Relaxed surfaces of NbN (P-62m)

Miller indices refer to the conventional cell with roughly a = 5.2 Å, c = 2.9 Å. A slab's termination, or an adsorbate's site, needn't be the most stable one. Unless it was free, the lattice is the bulk crystal's, which may come from another functional.

A (10-11) slab (9 N and 9 Nb atoms), relaxed in RPBE:
18
Lattice="5.2646 0 0 2.6323 5.4192 0 0 0 21.6318" pbc="T T F"
N 4.309 3.197 7.504
Nb 5.205 4.873 8.056
N 2.004 1.571 8.345
Nb 5.263 1.653 8.355
Nb 2.634 3.581 8.748
N 4.25 0.122 9.3
N 4.246 4.659 9.876
Nb 2.626 1.101 10.419
N 2.074 3.167 10.816
Nb 5.293 3.167 10.816
Nb 2.626 5.233 11.213
N 4.246 1.674 11.756
N 1.618 0.793 12.332
Nb 2.634 2.753 12.883
Nb 5.263 4.681 13.277
N 7.269 4.763 13.287
Nb 5.205 1.46 13.576
N 4.309 3.136 14.128

A (10-11) slab with CO added as an adsorbate (1 C, 9 N, 9 Nb and 1 O atoms), relaxed in RPBE with the first 10 atoms held:
20
Lattice="5.2646 0 0 2.6323 5.4192 0 0 0 21.6318" pbc="T T F"
N 4.309 3.197 6.254
Nb 5.205 4.873 6.806
N 2.004 1.571 7.095
Nb 5.263 1.653 7.105
Nb 2.634 3.581 7.498
N 4.25 0.122 8.05
N 4.246 4.659 8.626
Nb 2.626 1.101 9.169
N 2.074 3.167 9.566
Nb 5.293 3.167 9.566
Nb 2.622 5.248 9.976
N 4.23 1.672 10.483
N 1.646 0.794 11.074
Nb 2.665 2.758 11.624
Nb 5.278 4.667 12.018
N 7.269 4.757 12.013
Nb 5.325 1.465 12.393
N 4.329 3.134 12.858
C 1.121 1.289 14.29
O 1.62 1.254 15.339
